Relaxed surfaces of ScHfN2 (P4/mmm)

Miller indices refer to the conventional cell with roughly a = 3.2 Å, c = 4.5 Å. A slab's termination, or an adsorbate's site, needn't be the most stable one. Unless it was free, the lattice is the bulk crystal's, which may come from another functional.

A (001) slab (3 Hf, 6 N and 3 Sc atoms), relaxed in r2SCAN with the first 4 atoms held:
12
Lattice="3.1875 0 0 0 3.1875 0 0 0 26.2355" pbc="T T F"
Sc 0 0 11.994
N 1.594 1.594 11.994
N 0 0 14.241
Hf 1.594 1.594 14.241
Sc 0 0 7.535
N 1.594 1.594 7.531
N 0 0 9.717
Hf 1.594 1.594 9.747
Sc 0 0 16.473
N 1.594 1.594 16.512
Hf 1.594 1.594 18.612
N 0 0 18.782

A (110) slab (7 Hf, 14 N and 7 Sc atoms), relaxed in r2SCAN:
28
Lattice="4.4942 0 0 0 4.5078 0 0 0 28.5233" pbc="T T F"
N 2.247 0 7.496
N 0 2.254 7.49
Sc 0 0 7.557
Hf 2.247 2.254 7.619
N 0 0 9.728
N 2.247 2.254 9.716
Hf 2.247 0 9.78
Sc 0 2.254 9.774
Sc 0 0 11.999
N 2.247 0 12.04
N 0 2.254 12.021
Hf 2.247 2.254 11.972
N 0 0 14.262
Hf 2.247 0 14.262
Sc 0 2.254 14.262
N 2.247 2.254 14.262
Sc 0 0 16.524
N 2.247 0 16.483
N 0 2.254 16.503
Hf 2.247 2.254 16.552
Hf 2.247 0 18.743
Sc 0 2.254 18.749
N 0 0 18.796
N 2.247 2.254 18.807
Hf 2.247 2.254 20.904
Sc 0 0 20.967
N 2.247 0 21.027
N 0 2.254 21.033
